Relaxed point defects in Na5Hf4Au3O12 (C2/m)

Each is one defect in a periodic cell, named by the atoms that it adds and removes. Nearby atoms may have rearranged, and its site needn't be the most stable one. Unless it was free, the lattice is the bulk crystal's, which may come from another functional.

One O vacancy (Au9Hf12Na15O35, charge +2), loosely relaxed in r2SCAN:
71
Lattice="0 -9.7798 0 8.4912 -4.8899 0.0372 0.0102 0 11.6475" pbc="T T T"
Na 8.459 -4.889 0.057
O 2.045 -6.703 1.503
O 4.501 -4.891 1.548
O 2.046 -3.078 1.499
O 7.684 -12.823 1.599
O 4.836 -11.62 1.583
O 7.282 -9.779 1.57
O 4.84 -7.933 1.591
O 7.685 -6.737 1.59
O 1.477 -9.781 1.884
Hf 0.994 -7.939 2.57
Hf 0.99 -1.842 2.565
Hf 6.577 -11.4 2.668
Hf 6.584 -8.154 2.669
Hf 3.836 -6.495 2.691
Hf 3.837 -3.284 2.685
Na 6.624 -4.884 2.888
Na 3.731 -9.785 3.236
Na 0.916 -4.888 3.734
O 5.545 -12.84 3.787
O 5.97 -9.775 3.82
O 2.672 -7.845 3.78
O 5.552 -6.706 3.789
O 3.168 -4.888 3.828
O 2.664 -1.945 3.777
O 8.311 -11.725 3.85
O 8.314 -7.832 3.851
Au 5.636 -12.905 5.837
Au 5.701 -9.776 5.842
Au 2.836 -7.926 5.811
Au 5.658 -6.626 5.841
Au 2.831 -1.873 5.811
Au 8.424 -11.749 5.884
Au 0.717 -9.793 5.862
Au 8.438 -7.817 5.884
Au 2.935 -4.897 5.871
O 5.402 -9.782 7.845
O 2.951 -7.944 7.836
O 2.953 -1.845 7.836
O 5.792 -12.841 7.866
O 0.134 -6.774 7.85
O 5.791 -6.711 7.867
O 2.574 -4.897 7.86
O 8.231 -4.895 7.937
O 0.133 -3.013 7.852
Na 7.552 -9.783 8.662
Na 4.708 -4.889 8.743
Na 1.888 -9.783 8.809
Hf 4.729 -11.419 8.945
Hf 4.733 -8.143 8.941
Hf 7.548 -13.065 8.992
Hf 1.882 -6.534 8.966
Hf 7.548 -6.498 8.993
Hf 1.885 -3.251 8.963
O 6.463 -11.607 10.079
O 3.987 -9.78 10.069
O 6.463 -7.956 10.078
O 0.821 -7.943 10.091
O 3.647 -6.737 10.054
O 1.151 -4.892 10.052
O 6.8 -4.891 10.139
O 3.649 -3.051 10.056
O 0.824 -1.842 10.089
Na 2.902 -11.321 11.596
Na 8.41 -11.261 11.59
Na 5.662 -9.78 11.614
Na 8.411 -8.304 11.587
Na 2.903 -8.242 11.599
Na 5.62 -6.407 11.597
Na 5.618 -3.375 11.594
Na 2.783 -4.89 11.656

One Hf vacancy (Au9Hf11Na15O36, charge -4), loosely relaxed in r2SCAN:
71
Lattice="0 -9.7798 0 8.4912 -4.8899 0.0372 0.0102 0 11.6475" pbc="T T T"
Na 5.728 -9.823 0.031
Na 8.447 -11.357 0.063
Na 2.903 -11.26 0.106
Na 8.442 -4.871 0.127
Na 0.068 -3.398 0.098
Na 5.574 -6.359 0.242
Na 3.068 -8.167 0.328
Na 2.745 -5.093 0.28
O 5.065 -8.222 1.407
O 1.669 -6.775 1.391
O 4.61 -4.603 1.381
O 1.677 -9.796 1.535
O 2.008 -3.052 1.537
O 7.564 -12.899 1.588
O 4.858 -11.497 1.569
O 7.431 -9.856 1.573
O 7.699 -6.723 1.562
Hf 3.798 -3.344 2.648
Hf 6.607 -11.417 2.66
Hf 1.001 -8.106 2.658
Hf 6.546 -8.12 2.677
Hf 0.955 -1.642 2.722
Na 3.83 -9.631 2.897
Na 1.065 -5.013 2.877
Na 6.463 -4.933 2.864
O 0.112 -9.838 3.724
O 2.739 -1.7 3.739
O 5.54 -12.814 3.795
O 8.334 -11.636 3.826
O 5.956 -9.798 3.821
O 8.489 -8.045 3.771
O 2.485 -8.15 3.916
O 5.806 -6.804 3.906
O 3.036 -4.616 3.91
Au 5.639 -12.905 5.814
Au 8.494 -11.539 5.846
Au 5.676 -9.766 5.831
Au 8.421 -4.917 5.788
Au 0.055 -3.174 5.775
Au 2.836 -1.684 5.775
Au 2.767 -8.058 5.863
Au 5.739 -6.681 5.873
Au 2.817 -4.814 5.861
O 5.773 -12.838 7.878
O 5.397 -9.741 7.885
O 2.982 -7.907 7.925
O 0.148 -6.7 7.872
O 5.768 -6.694 7.948
O 2.578 -4.9 7.926
O 8.229 -4.895 7.87
O 0.142 -3.036 7.865
O 2.943 -1.817 7.857
Na 1.878 -9.756 8.653
Na 7.545 -9.762 8.671
Na 4.708 -4.874 8.746
Hf 7.555 -13.035 8.947
Hf 4.709 -11.395 8.94
Hf 4.725 -8.124 9.033
Hf 1.895 -6.522 9.026
Hf 7.548 -6.52 9.009
Hf 1.901 -3.249 8.988
O 6.491 -11.593 10.039
O 0.79 -7.96 10.029
O 3.66 -3.006 10.049
O 4.025 -9.787 10.095
O 6.515 -7.956 10.086
O 3.649 -6.729 10.138
O 1.175 -4.875 10.116
O 6.854 -4.869 10.095
O 0.822 -1.829 10.067
Na 5.695 -3.286 11.671

One Au vacancy (Au8Hf12Na15O36, charge -1), loosely relaxed in r2SCAN:
71
Lattice="0 -9.7798 0 8.4912 -4.8899 0.0372 0.0102 0 11.6475" pbc="T T T"
Na 0.002 -9.777 -0.001
Na 5.664 -9.781 0.026
Na 0.005 -6.415 0.002
Na 5.685 -6.399 0.026
Na 5.684 -3.383 0.024
O 1.717 -9.781 1.521
O 7.687 -12.823 1.611
O 4.862 -11.613 1.591
O 7.329 -9.781 1.589
O 4.863 -7.947 1.595
O 2.039 -6.72 1.573
O 7.686 -6.738 1.605
O 4.507 -4.892 1.574
O 2.04 -3.063 1.568
Hf 6.622 -11.42 2.72
Hf 0.939 -8.194 2.724
Hf 6.625 -8.141 2.717
Hf 3.771 -6.53 2.681
Hf 3.773 -3.251 2.677
Hf 0.937 -1.588 2.717
Na 3.791 -9.784 2.983
Na 0.969 -4.891 2.951
Na 6.626 -4.889 3.127
O 0.276 -9.783 3.708
O 5.53 -12.81 3.813
O 8.378 -11.612 3.821
O 5.939 -9.778 3.815
O 2.716 -7.945 3.793
O 8.379 -7.95 3.815
O 5.533 -6.747 3.812
O 3.115 -4.889 3.794
O 2.712 -1.844 3.788
Au 2.845 -8.008 5.83
Au 0.013 -6.66 5.826
Au 2.837 -4.894 5.829
Au 0.005 -3.119 5.818
Au 2.852 -1.789 5.826
Au 5.66 -12.885 5.856
Au 5.673 -9.777 5.853
Au 5.665 -6.661 5.851
O 5.796 -12.829 7.896
O 5.395 -9.782 7.889
O 2.975 -7.925 7.869
O 0.13 -6.721 7.867
O 5.791 -6.726 7.887
O 2.568 -4.894 7.867
O 0.13 -3.058 7.861
O 2.98 -1.864 7.869
O 8.232 -4.89 7.971
Na 1.881 -9.783 8.545
Na 7.543 -9.78 8.736
Na 4.714 -4.889 8.7
Hf 7.573 -13.085 8.964
Hf 4.734 -11.42 9.005
Hf 4.738 -8.14 9
Hf 1.885 -6.53 8.966
Hf 7.568 -6.476 8.958
Hf 1.886 -3.252 8.963
O 6.469 -11.61 10.112
O 4.001 -9.778 10.107
O 6.469 -7.951 10.109
O 0.823 -7.933 10.078
O 3.645 -6.726 10.089
O 1.18 -4.89 10.093
O 3.645 -3.059 10.091
O 0.821 -1.848 10.07
O 6.789 -4.89 10.162
Na 0.012 -3.367 11.644
Na 2.821 -11.287 11.655
Na 2.822 -8.273 11.657
Na 2.844 -4.889 11.657

One interstitial O atom (Au9Hf12Na15O37, charge -2), loosely relaxed in r2SCAN:
73
Lattice="0 -9.7798 0 8.4912 -4.8899 0.0372 0.0102 0 11.6475" pbc="T T T"
Na 2.967 -11.305 0.08
Na 5.66 -9.779 0.057
Na 2.966 -8.253 0.075
Na 5.924 -6.337 0.227
Na 5.926 -3.443 0.228
O 7.684 -12.385 1.438
O 7.687 -7.175 1.434
O 1.993 -9.779 1.516
O 1.985 -6.726 1.491
O 4.426 -4.89 1.54
O 1.986 -3.05 1.496
O 4.812 -11.648 1.565
O 7.232 -9.78 1.64
O 4.81 -7.91 1.567
O 8.049 -4.891 1.979
Hf 0.796 -8.265 2.529
Hf 0.795 -1.516 2.531
Hf 3.684 -6.525 2.644
Hf 3.689 -3.251 2.645
Hf 6.554 -11.4 2.707
Hf 6.553 -8.158 2.703
Na 0.855 -4.89 2.986
Na 3.657 -9.778 3.083
Na 6.703 -4.886 3.698
O 5.442 -12.822 3.821
O 8.285 -11.735 3.83
O 5.857 -9.778 3.846
O 2.615 -7.87 3.751
O 8.281 -7.822 3.829
O 5.442 -6.733 3.819
O 3.023 -4.887 3.767
O 2.617 -1.907 3.754
O 0.635 -9.779 4.028
Au 8.454 -11.61 5.843
Au 2.796 -7.985 5.777
Au 8.441 -7.952 5.841
Au 2.813 -4.891 5.793
Au 2.813 -1.788 5.782
Au 5.581 -12.882 5.856
Au 5.621 -9.778 5.859
Au 5.592 -6.669 5.855
Au 0.285 -9.789 5.975
O 2.587 -4.892 7.84
O 5.784 -12.844 7.903
O 5.388 -9.783 7.897
O 2.973 -7.952 7.852
O 0.111 -6.73 7.858
O 5.784 -6.716 7.901
O 0.109 -3.054 7.857
O 2.974 -1.828 7.854
O 8.248 -4.896 7.978
Na 1.909 -9.781 8.705
Na 7.538 -9.783 8.653
Na 4.715 -4.891 8.759
Hf 1.896 -6.537 8.915
Hf 1.898 -3.245 8.913
Hf 7.544 -13.027 9.012
Hf 4.718 -11.426 8.996
Hf 4.721 -8.137 8.992
Hf 7.54 -6.538 9.015
O 0.836 -7.939 10.039
O 3.635 -6.716 10.044
O 1.191 -4.89 10.038
O 3.635 -3.067 10.047
O 0.834 -1.846 10.038
O 6.477 -11.605 10.089
O 4.007 -9.78 10.107
O 6.476 -7.961 10.089
O 6.855 -4.892 10.141
Na 0.256 -9.783 11.488
Na 0.143 -6.288 11.602
Na 2.903 -4.889 11.585
Na 0.146 -3.496 11.602

One interstitial O atom (Au9Hf12Na15O37, charge -1, atomic moments summing to 0.9 μB), loosely relaxed in r2SCAN:
73
Lattice="0 -9.7798 0 8.4912 -4.8899 0.0372 0.0102 0 11.6475" pbc="T T T"
Na 2.855 -11.286 0.012
Na 5.728 -6.404 0.05
Na 5.732 -3.377 0.054
Na 8.387 -4.891 0.176
O 7.72 -12.59 1.406
O 7.721 -6.968 1.403
O 4.837 -11.623 1.515
O 1.83 -9.781 1.506
O 7.31 -9.779 1.549
O 4.838 -7.934 1.517
O 2.006 -6.723 1.506
O 4.456 -4.889 1.49
O 2.005 -3.052 1.512
Hf 6.605 -11.416 2.619
Hf 0.894 -8.204 2.619
Hf 6.608 -8.14 2.617
Hf 3.749 -6.524 2.603
Hf 3.752 -3.251 2.603
Hf 0.892 -1.575 2.622
O 8.023 -4.887 2.71
Na 0.932 -4.89 3.026
Na 3.722 -9.776 3.055
O 2.673 -7.834 3.748
O 5.455 -12.718 3.804
O 8.317 -11.695 3.798
O 5.947 -9.777 3.768
O 8.317 -7.864 3.799
O 5.456 -6.838 3.803
O 3.142 -4.887 3.756
O 2.676 -1.939 3.752
Na 6.437 -4.887 4.042
O 0.974 -9.78 4.121
Au 8.46 -11.581 5.83
Au 5.672 -9.781 5.798
Au 2.814 -7.962 5.782
Au 8.446 -7.983 5.83
Au 2.857 -4.891 5.78
Au 2.832 -1.806 5.789
Au 5.576 -12.763 5.851
Au 5.589 -6.793 5.852
Au 0.319 -9.79 5.996
O 5.383 -9.784 7.844
O 2.947 -7.963 7.845
O 0.102 -6.733 7.842
O 2.569 -4.893 7.815
O 0.101 -3.051 7.841
O 2.948 -1.816 7.849
O 5.789 -12.828 7.885
O 5.79 -6.735 7.883
O 8.226 -4.897 7.963
Na 7.526 -9.783 8.667
Na 4.712 -4.892 8.676
Na 1.881 -9.781 8.816
Hf 1.883 -6.532 8.907
Hf 1.886 -3.251 8.906
Hf 7.543 -13.023 9.018
Hf 4.707 -11.415 8.959
Hf 4.708 -8.15 8.954
Hf 7.539 -6.543 9.021
O 0.824 -7.927 10.039
O 3.638 -6.723 10.03
O 1.186 -4.891 10.032
O 3.638 -3.061 10.033
O 0.823 -1.859 10.037
O 6.463 -11.596 10.072
O 3.99 -9.78 10.075
O 6.46 -7.971 10.072
O 6.821 -4.891 10.131
Na 5.674 -9.78 11.64
Na 0.128 -6.317 11.615
Na 2.878 -4.89 11.57
Na 0.129 -3.464 11.616
Na 2.865 -8.273 11.658

One interstitial Na atom (Au9Hf12Na16O36, charge +1), loosely relaxed in r2SCAN:
73
Lattice="0 -9.7798 0 8.4912 -4.8899 0.0372 0.0102 0 11.6475" pbc="T T T"
Na 2.84 -11.305 0.036
Na 5.675 -9.781 0.029
Na 2.841 -8.259 0.034
Na 2.795 -4.891 0.02
O 7.7 -12.817 1.597
O 4.858 -11.624 1.617
O 1.669 -9.783 1.561
O 7.329 -9.781 1.609
O 4.86 -7.936 1.62
O 2.032 -6.723 1.601
O 7.701 -6.748 1.594
O 4.476 -4.892 1.556
O 2.032 -3.06 1.603
Na 6.621 -4.894 2.199
Hf 6.621 -11.411 2.72
Hf 0.965 -8.145 2.689
Hf 6.624 -8.149 2.721
Hf 3.777 -6.525 2.714
Hf 3.779 -3.256 2.714
Hf 0.962 -1.639 2.691
Na 3.793 -9.782 2.99
Na 0.96 -4.891 3.029
O 5.563 -12.861 3.819
O 8.368 -11.643 3.832
O 0.301 -9.781 3.805
O 5.941 -9.779 3.826
O 2.719 -7.944 3.804
O 8.368 -7.922 3.834
O 5.567 -6.694 3.815
O 3.124 -4.89 3.82
O 2.718 -1.84 3.806
Na 6.693 -4.881 4.655
Au 5.522 -12.678 5.899
Au 8.492 -11.567 5.872
Au 5.677 -9.773 5.861
Au 2.824 -8.01 5.85
Au 8.487 -8.001 5.872
Au 5.54 -6.87 5.896
Au 2.848 -4.892 5.851
Au 2.834 -1.761 5.855
Au 0.436 -9.786 5.956
O 5.778 -12.806 7.914
O 5.385 -9.784 7.891
O 2.949 -7.953 7.893
O 5.78 -6.756 7.911
O 0.125 -6.733 7.871
O 2.564 -4.894 7.875
O 0.123 -3.055 7.872
O 2.948 -1.828 7.897
O 8.295 -4.898 7.962
Na 7.536 -9.785 8.728
Na 4.714 -4.892 8.688
Na 1.902 -9.781 8.835
Hf 7.55 -13.031 9.001
Hf 4.705 -11.406 9.004
Hf 4.708 -8.158 9
Hf 1.88 -6.526 8.977
Hf 7.548 -6.537 9.003
Hf 1.883 -3.259 8.975
O 6.477 -11.605 10.109
O 3.992 -9.781 10.135
O 6.476 -7.962 10.11
O 0.813 -7.943 10.09
O 3.642 -6.732 10.097
O 1.167 -4.892 10.094
O 6.814 -4.892 10.119
O 3.643 -3.054 10.099
O 0.812 -1.845 10.09
Na 0.109 -9.784 11.546
Na 5.575 -6.45 11.591
Na 5.574 -3.336 11.59
Na 8.482 -11.291 11.674
Na 8.485 -8.278 11.676

One interstitial Hf atom (Au9Hf13Na15O36, charge +4), loosely relaxed in r2SCAN:
73
Lattice="0 -9.7798 0 8.4912 -4.8899 0.0372 0.0102 0 11.6475" pbc="T T T"
O 7.466 -13.075 1.619
O 4.78 -11.642 1.635
O 1.618 -9.802 1.595
O 7.256 -9.802 1.579
O 4.781 -7.956 1.631
O 1.945 -6.755 1.576
O 7.463 -6.526 1.617
O 4.677 -4.912 1.583
O 1.949 -3.065 1.57
Hf 6.558 -4.908 2.618
Hf 6.526 -11.386 2.7
Hf 0.915 -8.179 2.688
Hf 6.529 -8.213 2.691
Hf 3.667 -6.575 2.669
Hf 3.665 -3.247 2.67
Hf 0.914 -1.647 2.685
Na 3.721 -9.804 2.856
Na 0.882 -4.912 2.965
O 8.338 -4.911 3.614
O 8.285 -11.669 3.74
O 8.285 -7.935 3.737
O 5.62 -6.487 3.68
O 3.056 -4.911 3.721
O 5.621 -3.332 3.678
O 5.829 -9.796 3.777
O 2.663 -7.983 3.757
O 2.654 -1.847 3.759
Na 7.411 -4.892 5.676
Au 5.555 -12.794 5.765
Au 8.454 -11.62 5.796
Au 5.614 -9.792 5.818
Au 8.454 -7.983 5.791
Au 2.911 -7.852 5.781
Au 5.561 -6.777 5.765
Au 2.834 -4.915 5.772
Au 2.898 -1.982 5.786
Au 1.328 -9.795 6.407
O 5.792 -12.804 7.793
O 5.358 -9.804 7.821
O 2.995 -7.881 7.797
O 0.132 -6.786 7.778
O 5.787 -6.797 7.788
O 2.535 -4.916 7.781
O 8.194 -4.915 7.832
O 0.133 -3.042 7.774
O 2.995 -1.944 7.802
Na 7.532 -9.804 8.584
Na 4.702 -4.912 8.584
Hf 7.532 -13.057 8.947
Hf 4.712 -11.436 8.945
Hf 4.712 -8.171 8.941
Hf 1.864 -6.536 8.928
Hf 7.533 -6.547 8.939
Hf 1.866 -3.291 8.923
Na 1.911 -9.804 9.031
O 0.797 -7.969 10.033
O 6.466 -7.973 10.044
O 3.624 -6.759 10.048
O 1.155 -4.912 10.032
O 6.788 -4.914 10.043
O 0.797 -1.859 10.027
O 6.466 -11.634 10.051
O 3.984 -9.803 10.063
O 3.624 -3.07 10.051
Na 0.049 -9.801 11.487
Na 5.693 -9.804 11.538
Na 5.549 -6.461 11.483
Na 2.86 -4.91 11.537
Na 5.548 -3.36 11.492
Na 2.812 -11.334 11.602
Na 8.44 -11.317 11.577
Na 2.815 -8.272 11.602
Na 8.43 -8.287 11.559

One interstitial Au atom (Au10Hf12Na15O36, charge +1), relaxed in r2SCAN:
73
Lattice="0 -9.7798 0 8.4912 -4.8899 0.0372 0.0102 0 11.6475" pbc="T T T"
Na 2.852 -11.317 0.023
Na 2.847 -8.277 0.019
O 1.69 -9.793 1.518
O 2.007 -6.727 1.543
O 4.478 -4.904 1.546
O 2.003 -3.077 1.548
O 7.651 -12.831 1.559
O 4.829 -11.635 1.567
O 7.3 -9.792 1.578
O 4.832 -7.947 1.57
O 7.655 -6.754 1.562
Hf 0.919 -8.158 2.624
Na 6.558 -4.905 2.634
Hf 0.921 -1.642 2.634
Hf 6.589 -11.422 2.678
Hf 6.592 -8.162 2.679
Hf 3.748 -6.536 2.655
Hf 3.748 -3.268 2.653
Na 3.751 -9.788 3.019
Na 0.93 -4.897 3.034
O 0.195 -9.785 3.62
O 5.481 -12.793 3.794
O 8.337 -11.659 3.798
O 5.921 -9.791 3.808
O 2.664 -7.917 3.777
O 8.336 -7.919 3.804
O 5.476 -6.8 3.804
O 3.102 -4.902 3.789
O 2.669 -1.886 3.781
Au 7.285 -4.92 5.313
Au 5.57 -12.765 5.835
Au 8.476 -11.639 5.838
Au 5.643 -9.795 5.832
Au 2.891 -7.881 5.8
Au 8.482 -7.949 5.843
Au 5.572 -6.828 5.846
Au 2.831 -4.913 5.813
Au 2.908 -1.951 5.809
Au 1.187 -9.808 6.328
O 2.989 -7.916 7.843
O 0.133 -6.786 7.84
O 2.55 -4.918 7.836
O 0.134 -3.048 7.845
O 2.996 -1.923 7.849
O 5.804 -12.825 7.864
O 5.373 -9.808 7.854
O 5.802 -6.785 7.869
O 8.281 -4.924 8.024
Na 7.54 -9.809 8.62
Na 4.712 -4.916 8.647
Hf 7.553 -13.068 9.009
Hf 4.727 -11.441 8.99
Na 1.919 -9.81 9.008
Hf 4.723 -8.174 8.985
Hf 1.878 -6.547 8.965
Hf 7.551 -6.549 9.019
Hf 1.881 -3.287 8.967
O 6.471 -11.632 10.094
O 3.995 -9.806 10.096
O 0.818 -7.957 10.082
O 6.464 -7.984 10.097
O 3.64 -6.761 10.07
O 1.17 -4.916 10.066
O 6.779 -4.916 10.124
O 3.643 -3.072 10.078
O 0.819 -1.879 10.086
Na 5.607 -6.434 11.614
Na 5.618 -3.388 11.618
Na 8.475 -11.299 11.655
Na 5.665 -9.795 11.654
Na 8.483 -8.303 11.671
Na 2.804 -4.905 11.651
Na 8.484 -4.915 11.669

O in place of one Na atom (Au9Hf12Na14O37, charge -1), loosely relaxed in r2SCAN:
72
Lattice="0 -9.7798 0 8.4912 -4.8899 0.0372 0.0102 0 11.6475" pbc="T T T"
Na 0.031 -3.349 0.031
Na 5.602 -9.793 0.141
Na 0.039 -6.431 0.05
Na 5.828 -6.384 0.143
Na 5.84 -3.407 0.159
O 4.871 -11.608 1.639
O 4.868 -7.959 1.638
O 2.008 -6.742 1.587
O 4.523 -4.894 1.585
O 2.01 -3.045 1.583
O 7.663 -12.785 1.697
O 1.718 -9.785 1.653
O 7.322 -9.787 1.662
O 7.663 -6.783 1.689
Hf 0.935 -8.169 2.688
Hf 3.769 -6.54 2.685
Hf 3.77 -3.245 2.683
Hf 0.933 -1.621 2.686
Hf 6.615 -11.413 2.802
Hf 6.617 -8.156 2.792
Na 0.952 -4.895 2.919
Na 3.766 -9.783 2.989
Na 6.615 -4.893 2.978
O 5.517 -12.857 3.829
O 0.245 -9.784 3.828
O 2.701 -7.929 3.808
O 5.521 -6.713 3.826
O 3.079 -4.891 3.76
O 2.701 -1.859 3.806
O 8.396 -11.609 3.872
O 5.904 -9.781 3.887
O 8.395 -7.963 3.864
Au 2.849 -8.023 5.847
Au 2.784 -4.895 5.776
Au 2.86 -1.762 5.844
Au 5.701 -12.842 5.862
Au 5.658 -9.782 5.924
Au 0.021 -6.656 5.872
Au 5.716 -6.725 5.859
Au 8.453 -4.893 5.908
Au 0.013 -3.143 5.861
O 2.552 -4.901 7.807
O 5.866 -12.725 7.891
O 3.012 -7.957 7.887
O 0.116 -6.759 7.909
O 5.862 -6.846 7.887
O 0.114 -3.04 7.902
O 3.016 -1.835 7.882
O 5.419 -9.788 7.958
O 8.207 -4.896 7.968
Na 4.776 -4.897 8.156
Na 1.896 -9.787 8.726
Na 7.568 -9.788 8.751
Hf 1.927 -3.264 8.95
Hf 1.924 -6.53 8.96
Hf 7.599 -13.039 9.104
Hf 4.746 -11.431 9.055
Hf 4.747 -8.145 9.053
Hf 7.596 -6.536 9.089
O 6.194 -4.88 9.859
O 0.892 -7.869 10.073
O 3.638 -6.758 10.104
O 1.225 -4.893 10.079
O 3.635 -3.037 10.103
O 0.899 -1.915 10.057
O 6.507 -11.647 10.188
O 4.012 -9.786 10.159
O 6.507 -7.922 10.184
O 7.511 -4.916 10.592
Na 3.003 -4.889 11.535
Na 2.657 -11.257 11.603
Na 2.668 -8.31 11.613

O in place of one Na atom (Au9Hf12Na14O37, charge -3), loosely relaxed in r2SCAN:
72
Lattice="0 -9.7798 0 8.4912 -4.8899 0.0372 0.0102 0 11.6475" pbc="T T T"
Na 8.367 -4.897 0.102
Na 1.939 -5.13 0.582
O 4.896 -11.584 1.447
O 1.682 -9.778 1.431
O 6.995 -9.545 1.376
O 2.483 -7.083 1.408
O 4.444 -4.853 1.507
O 2.068 -2.977 1.523
O 7.522 -13.145 1.614
O 4.958 -7.845 1.629
O 7.758 -6.69 1.557
O 0.336 -6.103 1.923
Hf 6.88 -11.345 2.455
Hf 0.94 -7.957 2.467
Hf 3.865 -3.181 2.586
Hf 1.017 -1.55 2.608
Hf 6.685 -8.09 2.652
Hf 3.855 -6.486 2.677
Na 3.88 -9.69 2.892
Na 6.71 -4.778 3.176
O 5.54 -12.699 3.721
O 2.794 -1.757 3.711
O 6.128 -9.777 3.761
O 0.424 -9.736 3.754
O 2.669 -7.814 3.783
O 8.447 -7.85 3.814
O 5.611 -6.669 3.816
Na 0.913 -4.991 3.773
O 3.182 -4.805 3.8
O 8.215 -11.918 4.028
Au 5.637 -12.878 5.743
Au 2.858 -1.719 5.74
Au 0.081 -9.784 5.769
Au 5.787 -9.785 5.76
Au 2.784 -7.944 5.793
Au 8.491 -7.933 5.846
Au 5.691 -6.608 5.833
Au 2.955 -4.858 5.839
Au 8.385 -11.71 5.986
O 5.787 -12.901 7.815
O 5.436 -9.781 7.792
O 2.924 -7.922 7.836
O 2.908 -1.845 7.784
O 5.772 -6.692 7.873
O 2.582 -4.925 7.866
O 8.201 -4.904 7.863
O 0.096 -3.077 7.854
O 0.104 -6.674 7.967
Na 1.86 -9.783 8.618
Hf 4.709 -11.447 8.818
Na 7.529 -9.786 8.833
Na 4.693 -4.9 8.783
Hf 4.699 -8.162 8.874
Hf 1.885 -3.277 8.94
Hf 7.548 -13.04 9.007
Hf 7.541 -6.528 8.975
Hf 1.871 -6.532 9.051
O 6.395 -11.654 9.995
O 3.97 -9.808 9.96
O 0.856 -8.068 9.997
O 6.449 -7.962 10.032
O 3.668 -6.797 10.035
O 3.651 -3.019 9.96
O 0.804 -1.854 10.035
O 1.194 -4.861 10.06
O 6.798 -4.911 10.094
Na 5.601 -9.92 11.512
Na 2.772 -8.451 11.472
Na 2.834 -11.352 11.576
Na 8.366 -8.334 11.641
Na 5.462 -6.409 11.61
Na 5.682 -3.413 11.665

O in place of one Na atom (Au9Hf12Na14O37, charge -2, atomic moments summing to 0.9 μB), loosely relaxed in r2SCAN:
72
Lattice="0 -9.7798 0 8.4912 -4.8899 0.0372 0.0102 0 11.6475" pbc="T T T"
Na 8.403 -4.899 0.059
Na 1.858 -5.086 0.605
O 7.078 -9.626 1.344
O 1.686 -9.792 1.45
O 2.385 -7.054 1.388
O 4.902 -11.604 1.465
O 7.752 -6.706 1.538
O 4.456 -4.878 1.498
O 2.075 -2.994 1.521
O 7.593 -13.073 1.584
O 4.934 -7.901 1.59
O 0.361 -6.052 2.369
Hf 6.804 -11.374 2.479
Hf 0.97 -8.045 2.504
Hf 6.686 -8.128 2.607
Hf 3.84 -6.514 2.641
Hf 3.85 -3.225 2.593
Hf 1.01 -1.6 2.604
Na 3.873 -9.732 2.937
Na 6.7 -4.831 3.071
O 5.56 -12.722 3.701
O 0.42 -9.756 3.738
O 6.123 -9.799 3.744
O 2.779 -1.807 3.716
O 2.681 -7.851 3.77
O 8.399 -7.835 3.817
O 5.6 -6.719 3.767
O 3.236 -4.845 3.816
O 8.18 -12.006 4.048
Na 0.98 -4.885 4.043
Au 5.652 -12.877 5.735
Au 5.779 -9.78 5.749
Au 2.849 -1.737 5.745
Au 0.078 -9.77 5.761
Au 2.793 -7.952 5.788
Au 5.681 -6.618 5.794
Au 8.44 -7.875 5.855
Au 3.054 -4.873 5.871
Au 8.407 -11.684 5.986
O 5.799 -12.876 7.797
O 5.433 -9.768 7.773
O 2.919 -7.904 7.825
O 5.773 -6.68 7.839
O 8.205 -4.877 7.844
O 0.102 -3.057 7.848
O 2.907 -1.833 7.78
O 2.596 -4.91 7.873
O 0.111 -6.658 7.952
Na 1.861 -9.766 8.627
Hf 4.707 -11.43 8.813
Na 7.526 -9.765 8.816
Na 4.705 -4.883 8.78
Hf 4.7 -8.147 8.856
Hf 7.536 -6.505 8.948
Hf 1.891 -3.26 8.944
Hf 7.549 -13.023 9.013
Hf 1.881 -6.514 9.058
O 3.978 -9.793 9.949
O 6.394 -11.638 9.988
O 0.855 -8.046 9.998
O 6.45 -7.939 10.012
O 3.673 -6.788 10.028
O 3.656 -3.003 9.96
O 0.801 -1.829 10.024
O 6.8 -4.893 10.081
O 1.183 -4.845 10.06
Na 5.597 -9.905 11.513
Na 2.792 -8.437 11.47
Na 2.835 -11.35 11.573
Na 8.301 -8.286 11.557
Na 5.441 -6.404 11.57
Na 5.652 -3.404 11.62

O in place of one Hf atom (Au9Hf11Na15O37, charge -2, atomic moments summing to 1.8 μB), loosely relaxed in r2SCAN:
72
Lattice="0 -9.7798 0 8.4912 -4.8899 0.0372 0.0102 0 11.6475" pbc="T T T"
Na 2.91 -11.28 0.075
Na 0.071 -3.381 0.066
Na 5.594 -6.358 0.211
Na 2.753 -5.071 0.234
Na 3.072 -8.13 0.29
O 1.616 -6.762 1.337
O 5.094 -8.217 1.399
O 4.595 -4.634 1.421
O 1.685 -9.765 1.525
O 7.55 -12.913 1.558
O 4.872 -11.518 1.585
O 7.429 -9.854 1.604
O 7.723 -6.707 1.594
O 2.018 -3.029 1.56
Hf 0.829 -8.106 2.462
Hf 6.584 -8.137 2.639
Hf 3.803 -3.358 2.647
Hf 6.575 -11.392 2.693
Hf 0.983 -1.64 2.723
Na 3.835 -9.706 2.805
Na 1.04 -4.986 2.88
Na 6.491 -4.95 2.917
O 3.484 -7.048 3.267
O 5.55 -12.832 3.803
O 8.369 -11.669 3.801
O 0.265 -9.763 3.763
O 5.937 -9.791 3.824
O 8.489 -8.004 3.797
O 2.762 -1.693 3.76
O 2.667 -7.965 3.865
O 5.833 -6.824 3.935
O 2.997 -4.634 3.931
Au 5.637 -12.903 5.818
Au 0.017 -9.772 5.776
Au 5.663 -9.77 5.836
Au 0.02 -6.675 5.79
Au 0.055 -3.124 5.786
Au 2.855 -1.684 5.791
Au 2.822 -7.928 5.894
Au 5.771 -6.714 5.889
Au 2.761 -4.766 5.878
O 0.152 -6.7 7.844
O 0.139 -3.026 7.848
O 5.767 -12.831 7.861
O 5.386 -9.732 7.872
O 2.964 -7.91 7.926
O 5.762 -6.697 7.939
O 2.566 -4.885 7.922
O 8.243 -4.889 7.863
O 2.941 -1.807 7.855
Na 1.88 -9.758 8.741
Na 7.541 -9.757 8.664
Na 4.704 -4.866 8.763
Hf 7.548 -13.028 8.934
Hf 4.711 -11.388 8.94
Hf 4.722 -8.125 9.049
Hf 1.879 -6.508 9.036
Hf 7.546 -6.515 8.997
Hf 1.892 -3.233 8.99
O 6.487 -11.592 10.036
O 0.774 -7.944 10.025
O 3.653 -2.999 10.045
O 4.029 -9.782 10.102
O 6.508 -7.945 10.082
O 3.643 -6.717 10.131
O 1.168 -4.864 10.112
O 6.846 -4.866 10.074
O 0.812 -1.82 10.071
Na 8.392 -11.315 11.633
Na 5.767 -9.832 11.648
Na 0.01 -0.056 11.627
Na 5.671 -3.309 11.65
